Relaxed structures from a DFT study of CH2C(O)CHCHCHC adsorbed on Rh(211)

They can include metastable forms and reference structures, such as a clean host or a free molecule. Learned potentials proposed many of the starting structures, and made any amorphous part.

A slab (C6H5ORh72), relaxed in rev-vdW-DF2 with the first 36 atoms held:
84
Lattice="10.4379 0 0 -2.0876 10.227 0 0 0 25" pbc="T T F"
Rh 9.394 0.852 6
Rh 7.307 2.557 6
Rh 5.219 4.261 6
Rh 3.131 5.966 6
Rh 1.044 7.67 6
Rh -1.044 9.375 6
Rh 3.479 0 6.778
Rh 1.392 1.704 6.778
Rh -0.696 3.409 6.778
Rh 7.654 5.114 6.778
Rh 5.567 6.818 6.778
Rh 3.479 8.523 6.778
Rh 5.915 0.852 7.556
Rh 3.827 2.557 7.556
Rh 1.74 4.261 7.556
Rh -0.348 5.966 7.556
Rh 8.002 7.67 7.556
Rh 5.915 9.375 7.556
Rh 0 0 8.334
Rh 8.35 1.704 8.334
Rh 6.263 3.409 8.334
Rh 4.175 5.114 8.334
Rh 2.088 6.818 8.334
Rh 0 8.523 8.334
Rh 2.436 0.852 9.112
Rh 0.348 2.557 9.112
Rh 8.698 4.261 9.112
Rh 6.611 5.966 9.112
Rh 4.523 7.67 9.112
Rh 2.436 9.375 9.112
Rh 6.959 0 9.89
Rh 4.871 1.704 9.89
Rh 2.783 3.409 9.89
Rh 0.696 5.114 9.89
Rh -1.392 6.818 9.89
Rh 6.959 8.523 9.89
Rh 9.38 0.841 10.635
Rh 7.294 2.548 10.636
Rh 5.217 4.263 10.632
Rh 1.049 7.638 10.623
Rh -1.053 9.362 10.636
Rh 3.125 5.945 10.656
Rh 1.369 1.682 11.427
Rh 9.728 3.383 11.427
Rh 7.637 5.094 11.406
Rh 5.55 6.798 11.405
Rh 3.464 8.496 11.402
Rh 1.378 10.212 11.394
Rh 5.919 0.863 12.172
Rh 3.831 2.572 12.16
Rh 1.713 4.233 12.203
Rh -0.358 5.984 12.192
Rh 7.981 7.663 12.189
Rh 5.93 9.373 12.204
Rh 8.347 1.7 12.958
Rh 6.264 3.417 13.023
Rh 4.17 5.097 13.032
Rh 2.099 6.813 13.033
Rh 0.047 8.493 12.987
Rh -2.078 10.18 13.091
Rh 8.69 4.277 13.703
Rh 6.599 5.939 13.71
Rh 4.504 7.65 13.701
Rh 2.49 9.376 13.709
Rh 2.461 0.838 13.792
Rh 0.269 2.53 13.838
Rh 6.944 0.05 14.442
Rh 4.832 1.688 14.403
Rh 2.743 3.365 14.416
Rh 0.664 5.09 14.424
Rh -1.395 6.848 14.479
Rh 6.84 8.468 14.515
C -0.732 9.583 14.476
C -0.891 8.732 15.627
O -0.275 1.405 15.712
H 7.689 2.273 15.92
C 9.156 0.688 16.003
C 7.781 1.186 16.026
H 0.029 8.433 16.149
C 8.302 8.59 16.34
C 7.173 9.474 16.356
H 7.169 0.774 16.845
H 6.377 9.163 17.045
H 8.289 7.806 17.105

A slab (C6H5ORh72), relaxed in rev-vdW-DF2 with the first 36 atoms held:
84
Lattice="10.4379 0 0 -2.0876 10.227 0 0 0 25" pbc="T T F"
Rh 9.394 0.852 6
Rh 7.307 2.557 6
Rh 5.219 4.261 6
Rh 3.131 5.966 6
Rh 1.044 7.67 6
Rh -1.044 9.375 6
Rh 3.479 0 6.778
Rh 1.392 1.704 6.778
Rh -0.696 3.409 6.778
Rh 7.654 5.114 6.778
Rh 5.567 6.818 6.778
Rh 3.479 8.523 6.778
Rh 5.915 0.852 7.556
Rh 3.827 2.557 7.556
Rh 1.74 4.261 7.556
Rh -0.348 5.966 7.556
Rh 8.002 7.67 7.556
Rh 5.915 9.375 7.556
Rh 0 0 8.334
Rh 8.35 1.704 8.334
Rh 6.263 3.409 8.334
Rh 4.175 5.114 8.334
Rh 2.088 6.818 8.334
Rh 0 8.523 8.334
Rh 2.436 0.852 9.112
Rh 0.348 2.557 9.112
Rh 8.698 4.261 9.112
Rh 6.611 5.966 9.112
Rh 4.523 7.67 9.112
Rh 2.436 9.375 9.112
Rh 6.959 0 9.89
Rh 4.871 1.704 9.89
Rh 2.783 3.409 9.89
Rh 0.696 5.114 9.89
Rh -1.392 6.818 9.89
Rh 6.959 8.523 9.89
Rh 9.389 0.841 10.638
Rh 7.301 2.547 10.634
Rh 5.207 4.247 10.652
Rh 3.121 5.955 10.657
Rh 1.033 7.661 10.653
Rh -1.054 9.366 10.655
Rh 1.364 1.694 11.422
Rh 9.718 3.388 11.421
Rh 7.639 5.083 11.416
Rh 5.553 6.798 11.399
Rh 3.46 8.501 11.399
Rh 1.364 10.213 11.404
Rh 5.897 0.841 12.151
Rh 3.811 2.564 12.211
Rh 1.735 4.254 12.189
Rh -0.363 5.934 12.205
Rh 8.012 7.667 12.179
Rh 5.912 9.376 12.175
Rh 10.423 0.003 13.023
Rh 8.348 1.71 13.031
Rh 6.266 3.413 13.028
Rh 4.166 5.094 13.031
Rh 2.094 6.822 13.031
Rh 0.009 8.525 13.035
Rh 2.423 0.823 13.685
Rh 6.594 6.001 13.698
Rh 4.507 7.649 13.692
Rh 2.437 9.359 13.705
Rh 0.319 2.567 13.782
Rh 8.669 4.29 13.899
Rh 4.916 1.663 14.43
Rh 9.005 6.858 14.423
Rh 6.903 8.497 14.416
Rh 4.872 10.219 14.446
Rh 2.791 3.344 14.472
Rh 0.71 5.171 14.458
C 7.015 2.087 14.593
C 7.517 3.114 15.494
C -0.299 2.775 15.839
C 8.837 3.474 15.906
H 6.733 3.7 15.992
H -0.252 1.712 16.122
O 2.052 3.016 16.334
C 0.866 3.597 16.271
H 8.81 4.297 16.628
C 0.773 5.002 16.58
H -0.141 5.415 17.011
H 1.696 5.447 16.964

A slab (C6H5ORh72), relaxed in rev-vdW-DF2 with the first 36 atoms held:
84
Lattice="10.4379 0 0 -2.0876 10.227 0 0 0 25" pbc="T T F"
Rh 9.394 0.852 6
Rh 7.307 2.557 6
Rh 5.219 4.261 6
Rh 3.131 5.966 6
Rh 1.044 7.67 6
Rh -1.044 9.375 6
Rh 3.479 0 6.778
Rh 1.392 1.704 6.778
Rh -0.696 3.409 6.778
Rh 7.654 5.114 6.778
Rh 5.567 6.818 6.778
Rh 3.479 8.523 6.778
Rh 5.915 0.852 7.556
Rh 3.827 2.557 7.556
Rh 1.74 4.261 7.556
Rh -0.348 5.966 7.556
Rh 8.002 7.67 7.556
Rh 5.915 9.375 7.556
Rh 0 0 8.334
Rh 8.35 1.704 8.334
Rh 6.263 3.409 8.334
Rh 4.175 5.114 8.334
Rh 2.088 6.818 8.334
Rh 0 8.523 8.334
Rh 2.436 0.852 9.112
Rh 0.348 2.557 9.112
Rh 8.698 4.261 9.112
Rh 6.611 5.966 9.112
Rh 4.523 7.67 9.112
Rh 2.436 9.375 9.112
Rh 6.959 0 9.89
Rh 4.871 1.704 9.89
Rh 2.783 3.409 9.89
Rh 0.696 5.114 9.89
Rh -1.392 6.818 9.89
Rh 6.959 8.523 9.89
Rh 9.388 0.84 10.647
Rh 7.288 2.543 10.649
Rh 5.204 4.25 10.653
Rh 3.123 5.951 10.66
Rh 1.044 7.65 10.681
Rh -1.051 9.358 10.651
Rh 1.374 1.681 11.396
Rh 9.719 3.384 11.397
Rh 7.629 5.094 11.39
Rh 5.527 6.796 11.427
Rh 3.469 8.49 11.421
Rh 1.387 10.205 11.396
Rh 5.932 0.838 12.202
Rh 3.826 2.554 12.178
Rh 1.73 4.247 12.154
Rh -0.363 5.965 12.179
Rh 7.989 7.67 12.178
Rh 5.922 9.372 12.181
Rh 0.003 0.003 13.03
Rh 8.347 1.701 13.011
Rh 6.245 3.415 13.029
Rh -0.003 8.512 13.027
Rh 4.177 5.15 13.134
Rh 2.089 6.842 13.2
Rh 2.413 0.823 13.684
Rh 0.327 2.513 13.69
Rh 8.659 4.219 13.677
Rh 6.648 5.931 13.684
Rh 2.411 9.441 13.697
Rh 4.569 7.737 13.818
Rh 4.812 1.706 14.416
Rh 0.603 4.992 14.431
Rh 9.034 6.732 14.408
Rh 6.99 0.101 14.475
Rh 2.745 3.356 14.456
Rh 7.065 8.505 14.481
C 2.767 5.361 14.637
C 2.545 6.544 15.404
C 3.532 7.563 15.732
C 4.927 7.35 15.928
H 1.607 6.629 15.985
H 5.325 6.342 16.087
H 3.124 8.497 16.138
C 5.769 8.507 16.318
O 5.184 9.698 16.389
C 7.154 8.335 16.627
H 7.494 7.346 16.948
H 7.688 9.189 17.048

A slab (C6H5ORh72), relaxed in rev-vdW-DF2 with the first 36 atoms held:
84
Lattice="10.4379 0 0 -2.0876 10.227 0 0 0 25" pbc="T T F"
Rh 9.394 0.852 6
Rh 7.307 2.557 6
Rh 5.219 4.261 6
Rh 3.131 5.966 6
Rh 1.044 7.67 6
Rh -1.044 9.375 6
Rh 3.479 0 6.778
Rh 1.392 1.704 6.778
Rh -0.696 3.409 6.778
Rh 7.654 5.114 6.778
Rh 5.567 6.818 6.778
Rh 3.479 8.523 6.778
Rh 5.915 0.852 7.556
Rh 3.827 2.557 7.556
Rh 1.74 4.261 7.556
Rh -0.348 5.966 7.556
Rh 8.002 7.67 7.556
Rh 5.915 9.375 7.556
Rh 0 0 8.334
Rh 8.35 1.704 8.334
Rh 6.263 3.409 8.334
Rh 4.175 5.114 8.334
Rh 2.088 6.818 8.334
Rh 0 8.523 8.334
Rh 2.436 0.852 9.112
Rh 0.348 2.557 9.112
Rh 8.698 4.261 9.112
Rh 6.611 5.966 9.112
Rh 4.523 7.67 9.112
Rh 2.436 9.375 9.112
Rh 6.959 0 9.89
Rh 4.871 1.704 9.89
Rh 2.783 3.409 9.89
Rh 0.696 5.114 9.89
Rh -1.392 6.818 9.89
Rh 6.959 8.523 9.89
Rh 9.376 0.844 10.643
Rh 7.295 2.553 10.647
Rh 3.128 5.945 10.636
Rh 1.04 7.659 10.627
Rh -1.056 9.366 10.63
Rh 5.216 4.253 10.652
Rh 1.38 1.678 11.425
Rh 9.722 3.386 11.412
Rh 7.633 5.092 11.409
Rh 5.55 6.8 11.404
Rh 3.452 8.504 11.426
Rh 1.371 10.206 11.428
Rh 5.886 0.828 12.188
Rh 3.81 2.538 12.183
Rh 1.738 4.261 12.177
Rh -0.377 5.953 12.168
Rh 8.006 7.663 12.193
Rh 5.915 9.377 12.185
Rh 8.341 1.723 13.034
Rh 4.177 5.113 13.038
Rh 2.104 6.811 12.998
Rh 0.019 8.5 12.969
Rh 8.336 10.224 12.951
Rh 6.259 3.405 13.05
Rh 0.331 2.538 13.694
Rh 8.684 4.272 13.717
Rh 6.617 5.965 13.704
Rh 4.569 7.681 13.704
Rh 2.352 0.787 13.849
Rh 2.399 9.38 13.911
Rh 4.848 1.725 14.419
Rh 2.724 3.369 14.415
Rh 0.7 5.115 14.43
Rh 6.948 8.531 14.448
Rh 4.849 10.224 14.414
Rh -1.288 6.91 14.57
C 0.796 7.193 14.571
C 1.616 8.03 15.452
C -0.076 9.936 15.713
O 7.983 9.601 15.848
C 1.267 9.355 15.862
H 2.443 7.534 15.975
C -1.27 9.062 15.968
H 1.874 0.643 16.285
C -1.179 7.735 16.53
H 1.931 9.832 16.59
H -0.243 7.438 17.006
H 8.351 7.414 17.052

A slab (C6H5ORh72), relaxed in rev-vdW-DF2 with the first 36 atoms held:
84
Lattice="10.4379 0 0 -2.0876 10.227 0 0 0 25" pbc="T T F"
Rh 9.394 0.852 6
Rh 7.307 2.557 6
Rh 5.219 4.261 6
Rh 3.131 5.966 6
Rh 1.044 7.67 6
Rh -1.044 9.375 6
Rh 3.479 0 6.778
Rh 1.392 1.704 6.778
Rh -0.696 3.409 6.778
Rh 7.654 5.114 6.778
Rh 5.567 6.818 6.778
Rh 3.479 8.523 6.778
Rh 5.915 0.852 7.556
Rh 3.827 2.557 7.556
Rh 1.74 4.261 7.556
Rh -0.348 5.966 7.556
Rh 8.002 7.67 7.556
Rh 5.915 9.375 7.556
Rh 0 0 8.334
Rh 8.35 1.704 8.334
Rh 6.263 3.409 8.334
Rh 4.175 5.114 8.334
Rh 2.088 6.818 8.334
Rh 0 8.523 8.334
Rh 2.436 0.852 9.112
Rh 0.348 2.557 9.112
Rh 8.698 4.261 9.112
Rh 6.611 5.966 9.112
Rh 4.523 7.67 9.112
Rh 2.436 9.375 9.112
Rh 6.959 0 9.89
Rh 4.871 1.704 9.89
Rh 2.783 3.409 9.89
Rh 0.696 5.114 9.89
Rh -1.392 6.818 9.89
Rh 6.959 8.523 9.89
Rh 5.218 4.254 10.641
Rh 3.133 5.953 10.62
Rh 1.035 7.662 10.623
Rh -1.059 9.368 10.642
Rh 9.387 0.846 10.65
Rh 7.302 2.55 10.651
Rh 1.382 1.669 11.435
Rh 9.727 3.381 11.406
Rh 7.638 5.095 11.401
Rh 5.539 6.798 11.437
Rh 3.459 8.497 11.425
Rh 1.371 10.205 11.428
Rh 5.907 0.846 12.174
Rh 3.816 2.538 12.181
Rh 1.721 4.238 12.15
Rh -0.348 5.957 12.178
Rh 8.004 7.668 12.183
Rh 5.89 9.343 12.188
Rh -0.006 8.499 12.934
Rh 10.418 0.01 13.024
Rh 8.348 1.712 13.043
Rh 6.252 3.417 13.033
Rh 4.174 5.109 13.021
Rh 2.107 6.792 12.968
Rh 0.335 2.556 13.714
Rh 8.682 4.248 13.697
Rh 6.67 5.973 13.713
Rh 2.443 9.373 13.762
Rh 2.406 0.749 13.855
Rh 4.498 7.652 13.954
Rh 6.981 0.023 14.411
Rh 4.845 1.704 14.413
Rh 2.77 3.405 14.426
Rh 6.961 8.5 14.424
Rh 0.742 5.117 14.457
Rh -1.367 6.835 14.465
C 2.776 5.54 14.567
C 3.551 6.345 15.504
O 0.222 7.419 15.742
C 0.83 8.565 15.693
C 0.077 9.84 15.678
C 2.291 8.69 15.784
H -0.998 9.686 15.84
C 3.373 7.702 15.921
H 4.323 5.8 16.062
H 2.548 9.604 16.34
H 2.59 0.354 16.373
H 4.11 8.007 16.673
